Relaxed surfaces of ErZr3Ru4 (Im-3m)

Miller indices refer to the conventional cell with roughly a = 6.6 Å. A slab's termination, or an adsorbate's site, needn't be the most stable one. Unless it was free, the lattice is the bulk crystal's, which may come from another functional.

A (110) slab (3 Er, 12 Ru and 9 Zr atoms), relaxed in r2SCAN with the first 8 atoms held:
24
Lattice="5.6782 0 0 -1.8927 5.3535 0 0 0 26.8706" pbc="T T F"
Ru 0.946 1.338 12.276
Zr 3.785 1.338 12.276
Zr 0 4.015 12.276
Ru 2.839 4.015 12.276
Er 0 0 14.594
Ru 2.839 0 14.594
Ru -0.946 2.677 14.594
Zr 1.893 2.677 14.594
Zr 3.778 1.343 7.652
Zr 0.007 4.01 7.652
Ru 0.91 1.287 7.785
Ru 2.875 4.066 7.785
Zr 0 0 9.931
Ru 2.839 0 9.947
Ru -0.946 2.677 9.947
Er 1.893 2.677 9.962
Ru 0.952 1.346 16.922
Zr 3.754 1.361 16.932
Zr 0.032 3.993 16.932
Ru 2.834 4.008 16.922
Ru 2.839 0 19.008
Ru -0.946 2.677 19.008
Zr 0 0 19.124
Er 1.893 2.677 19.421

A (211) slab (4 Er, 16 Ru and 12 Zr atoms), relaxed in r2SCAN:
32
Lattice="5.6782 0 0 0 9.2725 0 0 0 25.9869" pbc="T T F"
Zr 0.044 2.376 7.891
Ru 3.106 2.499 7.983
Er 3.752 9.139 8.769
Zr 3.8 4.701 8.982
Ru 0.918 4.47 9.101
Ru 0.896 0.14 9.168
Zr 1.775 6.944 10.27
Zr 1.979 2.297 10.386
Ru 4.745 2.289 10.391
Ru 4.622 6.937 10.356
Zr 5.639 0.001 11.605
Ru 2.859 9.236 11.601
Ru 2.85 4.646 11.652
Er 5.676 4.612 11.696
Ru 0.944 6.948 12.939
Zr 3.76 6.946 12.918
Ru 0.949 2.312 13.048
Zr 3.811 2.309 13.069
Ru 4.721 0.01 14.335
Er 1.894 9.249 14.291
Zr 1.932 4.638 14.382
Ru 4.712 4.6 14.386
Ru 2.949 2.301 15.631
Ru 2.826 6.925 15.596
Zr 5.592 6.933 15.601
Zr 0.117 2.308 15.717
Ru 0.997 4.776 16.819
Ru 0.975 9.107 16.886
Zr 3.771 0.064 17.005
Er 3.819 4.502 17.218
Ru 4.465 7.135 18.004
Zr 1.849 7.012 18.096

A (321) slab (6 Er, 24 Ru and 18 Zr atoms), relaxed in r2SCAN with the first 16 atoms held:
48
Lattice="5.6782 0 0 -1.8927 14.164 0 0 0 24.9178" pbc="T T F"
Ru 0.946 3.541 11.145
Zr 3.785 3.541 11.145
Zr 0 10.623 11.145
Ru 2.839 10.623 11.145
Zr 1.893 1.012 12.021
Ru 4.732 1.012 12.021
Ru 0.946 8.094 12.021
Er 3.785 8.094 12.021
Zr 1.893 5.564 12.897
Ru 4.732 5.564 12.897
Ru 0.946 12.646 12.897
Zr 3.785 12.646 12.897
Er 0 3.035 13.773
Ru 2.839 3.035 13.773
Ru -0.946 10.117 13.773
Zr 1.893 10.117 13.773
Zr 3.763 6.646 7.845
Zr -0.041 13.665 7.824
Ru 3.147 13.559 7.882
Ru 1.127 6.626 7.96
Er 1.881 3.956 8.336
Zr 3.802 11.086 8.5
Ru 4.676 4.155 8.739
Ru 0.803 11.176 8.68
Zr -0.096 1.532 9.365
Ru -1.041 8.57 9.369
Zr 1.803 8.635 9.355
Ru 2.719 1.473 9.466
Zr 0.046 6.039 10.286
Ru 2.838 6.044 10.288
Ru -0.937 13.149 10.313
Er 1.916 13.136 10.297
Ru 0.935 0.484 14.618
Zr 3.741 0.522 14.624
Zr 0.013 7.582 14.621
Ru 2.827 7.553 14.632
Ru 2.96 12.178 15.447
Ru 1.054 5.068 15.462
Zr 3.869 5.057 15.547
Er 0.136 12.099 15.695
Ru 1.044 9.449 16.191
Ru 4.786 2.362 16.292
Zr 3.75 9.576 16.344
Zr 1.857 2.594 16.421
Ru 4.603 7.179 16.928
Ru 2.611 0.307 17.034
Zr 5.665 0.049 17.096
Er 1.847 6.967 17.308

A (111) slab (6 Er, 24 Ru and 18 Zr atoms), relaxed in r2SCAN with the first 20 atoms held:
48
Lattice="9.2725 0 0 4.6362 8.0302 0 0 0 26.6364" pbc="T T F"
Ru 0 0 11.425
Ru 4.636 0 11.425
Ru 2.318 4.015 11.425
Ru 6.954 4.015 11.425
Zr 2.318 1.338 12.372
Zr 6.954 1.338 12.372
Zr 4.636 5.353 12.372
Er 9.272 5.353 12.372
Ru 4.636 2.677 13.318
Ru 9.272 2.677 13.318
Ru 6.954 6.692 13.318
Ru 11.591 6.692 13.318
Er 0 0 14.265
Zr 4.636 0 14.265
Zr 2.318 4.015 14.265
Zr 6.954 4.015 14.265
Ru 2.318 1.338 15.211
Ru 6.954 1.338 15.211
Ru 4.636 5.353 15.211
Ru 9.272 5.353 15.211
Ru 9.261 2.934 8.078
Ru 11.362 6.573 8.078
Er 4.68 8.005 8.452
Zr 6.981 4.046 8.681
Zr 11.58 4.021 8.667
Zr 9.259 7.992 8.681
Ru 2.344 1.273 9.63
Ru 6.977 1.325 9.583
Ru 4.706 5.364 9.63
Ru 9.189 5.402 9.568
Er 4.644 2.672 10.435
Zr 9.279 2.653 10.514
Zr 6.924 6.709 10.457
Zr 11.614 6.698 10.514
Er 4.648 2.67 16.084
Zr 6.943 6.698 16.137
Zr 9.274 2.688 16.196
Zr 11.582 6.686 16.196
Ru 6.987 3.984 17.013
Ru 11.566 4.029 16.975
Ru 9.315 8.017 17.013
Ru 9.194 0.045 17.067
Zr 6.975 1.327 17.986
Zr 2.36 1.375 17.966
Zr 4.625 5.299 17.966
Er 9.278 5.35 18.126
Ru 6.663 6.86 18.562
Ru 4.845 2.556 18.652
